Relaxed surfaces of TaPd5 (C2/m)

Miller indices refer to the conventional cell with roughly a = 8.8 Å, b = 4.0 Å, c = 5.5 Å, beta = 108.4°. A slab's termination, or an adsorbate's site, needn't be the most stable one. Unless it was free, the lattice is the bulk crystal's, which may come from another functional.

A (100) slab (10 Pd and 2 Ta atoms), relaxed in RPBE:
12
Lattice="3.9147 0 0 0 5.6847 0 0 0 21.9995" pbc="T T F"
Pd 0 2.873 7.479
Pd 0 5.592 7.515
Pd 1.957 1.395 8.865
Ta 1.957 4.241 8.903
Pd 0 2.869 10.198
Pd 0 5.664 10.29
Pd 1.957 4.268 11.71
Pd 1.957 1.378 11.801
Ta 0 0.007 13.096
Pd 0 2.852 13.134
Pd 1.957 1.375 14.52
Pd 1.957 4.34 14.485

A (310) slab (20 Pd and 4 Ta atoms), relaxed in RPBE:
24
Lattice="5.6847 0 0 1.437 7.2643 0 0 0 21.9168" pbc="T T F"
Pd 2.803 6.447 7.449
Pd 5.666 1.655 7.467
Pd 2.748 1.834 7.45
Pd 4.348 4.073 7.481
Pd 5.744 6.469 7.482
Ta 1.397 4.078 7.777
Ta 0.015 0.033 9.696
Pd 2.843 4.887 9.741
Pd 2.782 0.033 9.766
Pd 4.32 2.383 9.823
Pd 5.695 4.908 9.823
Pd 1.409 2.456 9.894
Pd 4.276 0.709 12.023
Pd 1.365 0.781 12.094
Pd 1.427 5.521 12.094
Pd 2.903 3.131 12.151
Ta 5.67 3.131 12.221
Pd 4.278 5.541 12.176
Ta 5.725 6.351 14.14
Pd 5.703 1.509 14.45
Pd 1.378 3.96 14.435
Pd 2.774 6.356 14.435
Pd 2.936 1.33 14.467
Pd 4.318 3.982 14.467

A (310) slab with O added as an adsorbate (1 O, 40 Pd and 8 Ta atoms), relaxed in RPBE with the first 24 atoms held:
49
Lattice="-4.2477 7.2643 0 -7.1217 -7.2643 0 0 0 21.9168" pbc="T T F"
Pd -7.14 -5.609 6.217
Pd -8.459 -3.191 6.231
Pd -10.003 -0.818 6.199
Pd -7.063 -0.795 6.232
Pd -4.318 -0.818 6.199
Pd -1.378 -0.795 6.232
Pd -5.703 1.655 6.217
Pd -8.621 1.834 6.2
Pd -2.936 1.834 6.2
Pd -7.022 4.073 6.231
Ta -5.725 -3.186 6.527
Ta -4.288 4.078 6.527
Ta -7.107 -7.231 8.446
Ta -5.67 0.033 8.446
Pd -9.963 -2.377 8.491
Pd -4.278 -2.377 8.491
Pd -8.587 0.033 8.516
Pd -2.903 0.033 8.516
Pd -8.486 -4.881 8.573
Pd -5.713 -4.809 8.644
Pd -7.112 -2.356 8.573
Pd -7.049 2.383 8.573
Pd -4.276 2.456 8.644
Pd -5.675 4.908 8.573
Pd -7.074 0.721 10.773
Pd -1.405 0.721 10.766
Pd -9.999 0.781 10.82
Pd -4.306 0.777 10.828
Pd -4.255 5.538 10.841
Ta -7.14 -4.07 10.949
Pd -4.215 -4.124 10.891
Pd -8.508 -1.716 10.913
Pd -5.696 -1.724 10.859
Pd -2.835 -1.727 10.901
Pd -2.794 3.146 10.893
Ta -5.699 3.108 10.968
Ta -1.427 -0.905 12.878
Pd -5.72 -3.335 13.138
Pd -10.012 -0.885 13.147
Pd -4.243 -0.903 13.148
Pd -8.468 1.425 13.145
Pd -7.106 -5.768 13.168
Pd -8.516 -3.324 13.178
Pd -2.739 1.377 13.2
Pd -5.646 1.532 13.16
Pd -7.036 3.981 13.209
Pd -4.302 3.993 13.184
Ta -7.105 -0.919 13.289
O -6.926 -0.9 15.029

A (310) slab (40 Pd and 8 Ta atoms), relaxed in RPBE with the first 24 atoms held:
48
Lattice="-4.2477 7.2643 0 -7.1217 -7.2643 0 0 0 21.9168" pbc="T T F"
Pd -7.14 -5.609 6.217
Pd -8.459 -3.191 6.231
Pd -10.003 -0.818 6.199
Pd -7.063 -0.795 6.232
Pd -4.318 -0.818 6.199
Pd -1.378 -0.795 6.232
Pd -5.703 1.655 6.217
Pd -8.621 1.834 6.2
Pd -2.936 1.834 6.2
Pd -7.022 4.073 6.231
Ta -5.725 -3.186 6.527
Ta -4.288 4.078 6.527
Ta -7.107 -7.231 8.446
Ta -5.67 0.033 8.446
Pd -9.963 -2.377 8.491
Pd -4.278 -2.377 8.491
Pd -8.587 0.033 8.516
Pd -2.903 0.033 8.516
Pd -8.486 -4.881 8.573
Pd -5.713 -4.809 8.644
Pd -7.112 -2.356 8.573
Pd -7.049 2.383 8.573
Pd -4.276 2.456 8.644
Pd -5.675 4.908 8.573
Pd -5.69 -1.731 10.836
Pd -7.095 0.715 10.771
Pd -1.408 0.717 10.771
Pd -10 0.785 10.842
Pd -4.317 0.785 10.842
Pd -4.255 5.533 10.839
Pd -4.22 -4.126 10.899
Pd -8.524 -1.717 10.917
Pd -2.841 -1.717 10.919
Pd -2.783 3.14 10.897
Ta -7.132 -4.129 10.964
Ta -5.698 3.136 10.967
Ta -7.077 -0.905 12.882
Ta -1.399 -0.904 12.885
Pd -7.097 -5.751 13.196
Pd -8.483 -3.278 13.204
Pd -5.738 -3.296 13.173
Pd -10.018 -0.901 13.176
Pd -4.338 -0.9 13.176
Pd -8.427 1.341 13.209
Pd -2.746 1.345 13.21
Pd -5.663 1.518 13.192
Pd -7.051 3.988 13.21
Pd -4.306 3.974 13.179

A (310) slab with CO added as an adsorbate (1 C, 1 O, 40 Pd and 8 Ta atoms), relaxed in RPBE with the first 24 atoms held:
50
Lattice="-4.2477 7.2643 0 -7.1217 -7.2643 0 0 0 21.9168" pbc="T T F"
Pd -7.14 -5.609 6.217
Pd -8.459 -3.191 6.231
Pd -10.003 -0.818 6.199
Pd -7.063 -0.795 6.232
Pd -4.318 -0.818 6.199
Pd -1.378 -0.795 6.232
Pd -5.703 1.655 6.217
Pd -8.621 1.834 6.2
Pd -2.936 1.834 6.2
Pd -7.022 4.073 6.231
Ta -5.725 -3.186 6.527
Ta -4.288 4.078 6.527
Ta -7.107 -7.231 8.446
Ta -5.67 0.033 8.446
Pd -9.963 -2.377 8.491
Pd -4.278 -2.377 8.491
Pd -8.587 0.033 8.516
Pd -2.903 0.033 8.516
Pd -8.486 -4.881 8.573
Pd -5.713 -4.809 8.644
Pd -7.112 -2.356 8.573
Pd -7.049 2.383 8.573
Pd -4.276 2.456 8.644
Pd -5.675 4.908 8.573
Pd -7.098 0.712 10.769
Pd -1.406 0.707 10.79
Pd -10.003 0.784 10.849
Pd -4.318 0.778 10.832
Pd -4.254 5.517 10.844
Ta -7.13 -4.139 10.901
Pd -4.235 -4.129 10.905
Pd -5.7 -1.755 10.86
Pd -8.521 -1.742 10.94
Pd -2.849 -1.729 10.922
Pd -2.778 3.128 10.911
Ta -5.692 3.131 10.961
Ta -1.411 -0.953 12.894
Ta -7.081 -0.844 12.88
Pd -7.115 -5.757 13.223
Pd -5.745 -3.334 13.231
Pd -10.021 -0.92 13.171
Pd -4.371 -0.941 13.181
Pd -8.424 1.322 13.23
Pd -2.777 1.274 13.222
Pd -5.658 1.498 13.198
Pd -4.305 3.948 13.19
Pd -7.047 3.965 13.213
Pd -8.482 -3.309 13.258
C -7.122 -4.186 14.634
O -7.114 -4.19 15.818

A (310) slab with CO added as an adsorbate (1 C, 1 O, 40 Pd and 8 Ta atoms), relaxed in RPBE with the first 24 atoms held:
50
Lattice="-4.2477 7.2643 0 -7.1217 -7.2643 0 0 0 21.9168" pbc="T T F"
Pd -7.14 -5.609 6.217
Pd -8.459 -3.191 6.231
Pd -10.003 -0.818 6.199
Pd -7.063 -0.795 6.232
Pd -4.318 -0.818 6.199
Pd -1.378 -0.795 6.232
Pd -5.703 1.655 6.217
Pd -8.621 1.834 6.2
Pd -2.936 1.834 6.2
Pd -7.022 4.073 6.231
Ta -5.725 -3.186 6.527
Ta -4.288 4.078 6.527
Ta -7.107 -7.231 8.446
Ta -5.67 0.033 8.446
Pd -9.963 -2.377 8.491
Pd -4.278 -2.377 8.491
Pd -8.587 0.033 8.516
Pd -2.903 0.033 8.516
Pd -8.486 -4.881 8.573
Pd -5.713 -4.809 8.644
Pd -7.112 -2.356 8.573
Pd -7.049 2.383 8.573
Pd -4.276 2.456 8.644
Pd -5.675 4.908 8.573
Pd -5.685 -1.716 10.841
Pd -7.096 0.723 10.776
Pd -1.413 0.725 10.799
Pd -4.304 0.798 10.85
Pd -4.246 5.543 10.837
Ta -7.112 -4.121 10.927
Pd -4.219 -4.12 10.893
Pd -2.835 -1.719 10.91
Pd -10.006 0.81 10.873
Pd -2.784 3.154 10.867
Pd -8.506 -1.739 10.951
Ta -5.692 3.14 10.951
Ta -1.398 -0.956 12.89
Ta -7.059 -0.867 12.894
Pd -5.743 -3.283 13.148
Pd -8.511 -3.316 13.237
Pd -10 -0.913 13.17
Pd -4.291 -0.897 13.166
Pd -8.43 1.346 13.228
Pd -5.654 1.504 13.197
Pd -7.052 3.969 13.203
Pd -4.318 3.977 13.174
Pd -7.106 -5.783 13.284
Pd -2.752 1.371 13.348
C -8.448 -4.898 14.639
O -8.487 -4.891 15.824

A (310) slab with CO added as an adsorbate (1 C, 1 O, 40 Pd and 8 Ta atoms), relaxed in RPBE with the first 24 atoms held:
50
Lattice="-4.2477 7.2643 0 -7.1217 -7.2643 0 0 0 21.9168" pbc="T T F"
Pd -7.14 -5.609 6.217
Pd -8.459 -3.191 6.231
Pd -10.003 -0.818 6.199
Pd -7.063 -0.795 6.232
Pd -4.318 -0.818 6.199
Pd -1.378 -0.795 6.232
Pd -5.703 1.655 6.217
Pd -8.621 1.834 6.2
Pd -2.936 1.834 6.2
Pd -7.022 4.073 6.231
Ta -5.725 -3.186 6.527
Ta -4.288 4.078 6.527
Ta -7.107 -7.231 8.446
Ta -5.67 0.033 8.446
Pd -9.963 -2.377 8.491
Pd -4.278 -2.377 8.491
Pd -8.587 0.033 8.516
Pd -2.903 0.033 8.516
Pd -8.486 -4.881 8.573
Pd -5.713 -4.809 8.644
Pd -7.112 -2.356 8.573
Pd -7.049 2.383 8.573
Pd -4.276 2.456 8.644
Pd -5.675 4.908 8.573
Pd -5.694 -1.736 10.844
Pd -7.086 0.709 10.766
Pd -1.396 0.722 10.768
Pd -9.99 0.768 10.831
Pd -4.308 0.775 10.836
Pd -4.231 -4.13 10.893
Pd -8.536 -1.724 10.924
Pd -2.841 -1.732 10.898
Pd -2.801 3.14 10.909
Pd -4.276 5.53 10.87
Ta -7.13 -4.147 10.972
Ta -5.704 3.14 10.955
Ta -7.082 -0.915 12.887
Ta -1.433 -0.901 12.97
Pd -7.073 -5.75 13.171
Pd -8.452 -3.301 13.204
Pd -5.724 -3.284 13.19
Pd -9.969 -0.934 13.218
Pd -4.289 -0.911 13.168
Pd -8.417 1.331 13.208
Pd -2.735 1.353 13.207
Pd -5.651 1.484 13.185
Pd -7.051 3.931 13.183
Pd -4.262 3.911 13.217
C -4.4 5.749 14.667
O -4.115 5.548 15.801

A (11-2) slab (20 Pd and 4 Ta atoms), relaxed in RPBE:
24
Lattice="4.9179 0 0 0.1407 8.4139 0 0 0 21.876" pbc="T T F"
Pd 2.554 1.387 7.425
Pd 0.066 2.709 7.434
Pd 2.58 4.177 7.512
Pd 0.1 5.716 7.46
Pd 2.58 7.046 7.511
Ta 0.155 8.386 7.728
Ta 3.352 2.832 9.673
Pd 3.333 0.039 9.755
Pd 0.859 1.38 9.767
Pd 0.909 4.178 9.784
Pd 0.956 6.97 9.795
Pd 3.35 5.524 9.859
Pd 1.812 2.751 12.017
Pd 4.206 1.305 12.08
Pd 4.252 4.096 12.092
Pd 4.303 6.894 12.109
Pd 1.829 8.235 12.121
Ta 1.81 5.442 12.203
Ta 0.23 8.302 14.147
Pd 2.582 1.228 14.365
Pd 0.144 2.558 14.415
Pd 2.582 4.097 14.364
Pd 0.178 5.565 14.442
Pd 2.607 6.888 14.451

A (11-2) slab with O added as an adsorbate (1 O, 40 Pd and 8 Ta atoms), relaxed in RPBE with the first 24 atoms held:
49
Lattice="-4.7772 8.4139 0 -5.0587 -8.4139 0 0 0 21.876" pbc="T T F"
Pd -4.992 -5.705 6.184
Pd -4.959 -2.698 6.21
Pd -7.282 1.387 6.175
Pd -2.364 1.387 6.175
Pd -4.852 2.709 6.184
Pd -4.818 5.716 6.21
Pd -7.397 -4.237 6.262
Pd -7.397 -1.368 6.261
Pd -2.479 -1.368 6.261
Pd -7.256 4.177 6.262
Ta -4.904 -0.028 6.478
Ta -4.763 8.386 6.478
Ta -6.625 -5.582 8.423
Ta -6.484 2.832 8.423
Pd -4.149 -4.236 8.534
Pd -4.103 -1.444 8.545
Pd -6.503 0.039 8.505
Pd -1.585 0.039 8.505
Pd -8.977 1.38 8.517
Pd -4.059 1.38 8.517
Pd -4.008 4.178 8.534
Pd -3.962 6.97 8.545
Pd -6.627 -2.89 8.609
Pd -6.486 5.524 8.609
Pd -5.781 -7.099 10.821
Pd -5.735 -4.312 10.822
Pd -5.634 1.323 10.798
Pd -8.032 2.775 10.76
Pd -3.116 2.75 10.75
Pd -5.586 4.12 10.832
Pd -5.528 6.91 10.846
Ta -3.276 -2.923 10.945
Pd -5.688 -1.507 10.874
Pd -8.141 -0.155 10.858
Pd -3.244 -0.181 10.884
Ta -8.149 -2.942 10.954
Ta -9.747 -0.095 12.882
Pd -4.877 -2.895 13.142
Pd -2.321 1.246 13.098
Pd -7.288 1.253 13.071
Pd -4.774 2.633 13.106
Pd -7.249 4.099 13.093
Pd -2.343 4.1 13.101
Pd -4.928 -5.839 13.16
Pd -7.399 -1.528 13.185
Pd -2.411 -1.529 13.164
Pd -4.745 5.57 13.193
Ta -4.842 -0.085 13.318
O -4.921 -0.163 15.061

A (11-2) slab (40 Pd and 8 Ta atoms), relaxed in RPBE with the first 24 atoms held:
48
Lattice="-4.7772 8.4139 0 -5.0587 -8.4139 0 0 0 21.876" pbc="T T F"
Pd -4.992 -5.705 6.184
Pd -4.959 -2.698 6.21
Pd -7.282 1.387 6.175
Pd -2.364 1.387 6.175
Pd -4.852 2.709 6.184
Pd -4.818 5.716 6.21
Pd -7.397 -4.237 6.262
Pd -7.397 -1.368 6.261
Pd -2.479 -1.368 6.261
Pd -7.256 4.177 6.262
Ta -4.904 -0.028 6.478
Ta -4.763 8.386 6.478
Ta -6.625 -5.582 8.423
Ta -6.484 2.832 8.423
Pd -4.149 -4.236 8.534
Pd -4.103 -1.444 8.545
Pd -6.503 0.039 8.505
Pd -1.585 0.039 8.505
Pd -8.977 1.38 8.517
Pd -4.059 1.38 8.517
Pd -4.008 4.178 8.534
Pd -3.962 6.97 8.545
Pd -6.627 -2.89 8.609
Pd -6.486 5.524 8.609
Pd -5.775 -7.104 10.83
Pd -5.725 -4.314 10.842
Pd -5.634 1.31 10.831
Pd -8.026 2.754 10.766
Pd -3.108 2.754 10.766
Pd -5.585 4.1 10.842
Ta -3.253 -2.969 10.95
Pd -5.677 -1.515 10.856
Pd -8.151 -0.174 10.871
Pd -3.233 -0.174 10.871
Ta -3.113 5.445 10.95
Pd -5.536 6.899 10.856
Ta -9.75 -0.11 12.896
Ta -4.832 -0.11 12.896
Pd -7.261 1.23 13.114
Pd -2.343 1.23 13.114
Pd -7.263 4.099 13.115
Pd -2.344 4.099 13.115
Pd -4.922 -5.854 13.169
Pd -4.887 -2.843 13.196
Pd -7.374 -1.526 13.199
Pd -2.456 -1.526 13.198
Pd -4.781 2.56 13.17
Pd -4.746 5.57 13.196

A (11-2) slab with CO added as an adsorbate (1 C, 1 O, 40 Pd and 8 Ta atoms), relaxed in RPBE with the first 24 atoms held:
50
Lattice="-4.7772 8.4139 0 -5.0587 -8.4139 0 0 0 21.876" pbc="T T F"
Pd -4.992 -5.705 6.184
Pd -4.959 -2.698 6.21
Pd -7.282 1.387 6.175
Pd -2.364 1.387 6.175
Pd -4.852 2.709 6.184
Pd -4.818 5.716 6.21
Pd -7.397 -4.237 6.262
Pd -7.397 -1.368 6.261
Pd -2.479 -1.368 6.261
Pd -7.256 4.177 6.262
Ta -4.904 -0.028 6.478
Ta -4.763 8.386 6.478
Ta -6.625 -5.582 8.423
Ta -6.484 2.832 8.423
Pd -4.149 -4.236 8.534
Pd -4.103 -1.444 8.545
Pd -6.503 0.039 8.505
Pd -1.585 0.039 8.505
Pd -8.977 1.38 8.517
Pd -4.059 1.38 8.517
Pd -4.008 4.178 8.534
Pd -3.962 6.97 8.545
Pd -6.627 -2.89 8.609
Pd -6.486 5.524 8.609
Pd -5.782 -7.095 10.822
Pd -5.727 -4.309 10.839
Pd -8.019 2.752 10.768
Pd -3.114 2.763 10.764
Pd -5.591 4.104 10.841
Ta -3.269 -2.949 10.942
Pd -5.696 -1.514 10.85
Pd -8.158 -0.156 10.874
Pd -3.232 -0.175 10.855
Pd -5.619 1.305 10.854
Pd -5.537 6.906 10.854
Ta -3.109 5.457 10.951
Ta -9.776 -0.093 12.894
Ta -4.812 -0.157 12.971
Pd -7.28 1.264 13.143
Pd -2.345 1.251 13.093
Pd -7.289 4.133 13.096
Pd -2.351 4.117 13.118
Pd -4.942 -5.835 13.157
Pd -4.903 -2.832 13.197
Pd -7.402 -1.51 13.188
Pd -2.455 -1.511 13.201
Pd -4.803 2.655 13.206
Pd -4.757 5.587 13.194
C -5.545 1.162 14.598
O -5.746 1.455 15.734

A (11-2) slab with CO added as an adsorbate (1 C, 1 O, 40 Pd and 8 Ta atoms), relaxed in RPBE with the first 24 atoms held:
50
Lattice="-4.7772 8.4139 0 -5.0587 -8.4139 0 0 0 21.876" pbc="T T F"
Pd -4.992 -5.705 6.184
Pd -4.959 -2.698 6.21
Pd -7.282 1.387 6.175
Pd -2.364 1.387 6.175
Pd -4.852 2.709 6.184
Pd -4.818 5.716 6.21
Pd -7.397 -4.237 6.262
Pd -7.397 -1.368 6.261
Pd -2.479 -1.368 6.261
Pd -7.256 4.177 6.262
Ta -4.904 -0.028 6.478
Ta -4.763 8.386 6.478
Ta -6.625 -5.582 8.423
Ta -6.484 2.832 8.423
Pd -4.149 -4.236 8.534
Pd -4.103 -1.444 8.545
Pd -6.503 0.039 8.505
Pd -1.585 0.039 8.505
Pd -8.977 1.38 8.517
Pd -4.059 1.38 8.517
Pd -4.008 4.178 8.534
Pd -3.962 6.97 8.545
Pd -6.627 -2.89 8.609
Pd -6.486 5.524 8.609
Pd -5.756 -7.094 10.842
Pd -5.724 -4.313 10.836
Pd -8.008 2.769 10.754
Pd -3.098 2.756 10.763
Pd -5.525 6.9 10.843
Ta -3.26 -2.964 10.919
Pd -5.67 -1.514 10.858
Pd -8.149 -0.161 10.874
Pd -3.23 -0.164 10.866
Pd -5.646 1.31 10.855
Pd -5.586 4.11 10.858
Ta -3.101 5.446 10.941
Ta -4.795 -0.116 12.901
Ta -4.711 8.246 12.888
Pd -7.386 -4.31 13.11
Pd -2.285 1.225 13.111
Pd -4.906 -5.797 13.231
Pd -4.865 -2.82 13.19
Pd -7.353 -1.506 13.185
Pd -2.427 -1.548 13.17
Pd -7.272 1.265 13.178
Pd -4.729 2.537 13.167
Pd -7.19 4.087 13.196
Pd -4.715 5.566 13.205
C -8.093 2.628 14.569
O -8.016 2.706 15.749

A (11-2) slab with CO added as an adsorbate (1 C, 1 O, 40 Pd and 8 Ta atoms), relaxed in RPBE with the first 24 atoms held:
50
Lattice="-4.7772 8.4139 0 -5.0587 -8.4139 0 0 0 21.876" pbc="T T F"
Pd -4.992 -5.705 6.184
Pd -4.959 -2.698 6.21
Pd -7.282 1.387 6.175
Pd -2.364 1.387 6.175
Pd -4.852 2.709 6.184
Pd -4.818 5.716 6.21
Pd -7.397 -4.237 6.262
Pd -7.397 -1.368 6.261
Pd -2.479 -1.368 6.261
Pd -7.256 4.177 6.262
Ta -4.904 -0.028 6.478
Ta -4.763 8.386 6.478
Ta -6.625 -5.582 8.423
Ta -6.484 2.832 8.423
Pd -4.149 -4.236 8.534
Pd -4.103 -1.444 8.545
Pd -6.503 0.039 8.505
Pd -1.585 0.039 8.505
Pd -8.977 1.38 8.517
Pd -4.059 1.38 8.517
Pd -4.008 4.178 8.534
Pd -3.962 6.97 8.545
Pd -6.627 -2.89 8.609
Pd -6.486 5.524 8.609
Pd -5.735 -4.329 10.815
Pd -5.634 1.304 10.84
Pd -3.105 2.747 10.757
Pd -8.017 2.753 10.767
Pd -5.757 -7.107 10.858
Ta -3.246 -2.971 10.906
Pd -5.646 -1.535 10.885
Pd -8.147 -0.189 10.867
Pd -3.233 -0.163 10.869
Pd -5.593 4.102 10.863
Ta -3.111 5.438 10.943
Pd -5.535 6.898 10.856
Ta -9.729 -0.153 12.905
Ta -4.816 -0.094 12.907
Pd -7.261 1.206 13.109
Pd -2.298 1.23 13.118
Pd -2.365 4.086 13.107
Pd -4.909 -5.796 13.212
Pd -4.882 -2.919 13.229
Pd -7.335 -1.545 13.191
Pd -2.459 -1.526 13.172
Pd -4.762 2.546 13.171
Pd -7.216 4.076 13.187
Pd -4.73 5.578 13.205
C -4.006 -4.39 14.565
O -4.014 -4.411 15.749
